Relaxed surfaces of PrReOsSi2 (I-4m2)

Miller indices refer to the conventional cell with roughly a = 4.2 Å, c = 10.3 Å. A slab's termination, or an adsorbate's site, needn't be the most stable one. Unless it was free, the lattice is the bulk crystal's, which may come from another functional.

A (001) slab (6 Os, 6 Pr, 6 Re and 12 Si atoms, net moment 1.1 μB), relaxed in r2SCAN:
30
Lattice="5.945 0 0 0 5.945 0 0 0 30.7075" pbc="T T F"
Pr 0 0 8.132
Si 2.973 0 9.144
Si 0 2.973 9.15
Re 1.533 1.53 10.297
Os 4.427 1.517 10.326
Os 1.518 4.428 10.326
Re 4.412 4.415 10.297
Si 0 0 11.451
Si 2.973 2.973 11.572
Pr 2.973 0 12.815
Pr 0 2.973 12.796
Si 0 0 14.132
Si 2.973 2.973 14.194
Os 1.471 1.486 15.354
Re 4.479 1.486 15.354
Re 1.466 4.459 15.354
Os 4.474 4.459 15.354
Si 2.973 0 16.514
Si 0 2.973 16.575
Pr 0 0 17.912
Pr 2.973 2.973 17.892
Si 2.973 0 19.135
Si 0 2.973 19.256
Re 1.533 1.442 20.41
Os 4.427 1.456 20.381
Os 1.518 4.489 20.381
Re 4.412 4.503 20.41
Si 0 0 21.558
Si 2.973 2.973 21.564
Pr 0 2.973 22.576

A (001) slab (3 Os, 3 Pr, 3 Re and 6 Si atoms, net moment 0.4 μB), relaxed in r2SCAN with the first 5 atoms held:
15
Lattice="4.2038 0 0 0 4.2038 0 0 0 29.3705" pbc="T T F"
Si 2.102 2.102 12.829
Os 2.102 0 14.017
Re 0 2.102 14.017
Si 0 0 15.204
Pr 2.102 2.102 16.541
Si 0 0 7.898
Re 2.102 0 8.931
Os 0 2.102 9.002
Si 2.102 2.102 10.152
Pr 0 0 11.455
Si 0 0 17.9
Re 2.102 0 19.098
Os 0 2.102 19.082
Si 2.102 2.102 20.313
Pr 0 0 21.318
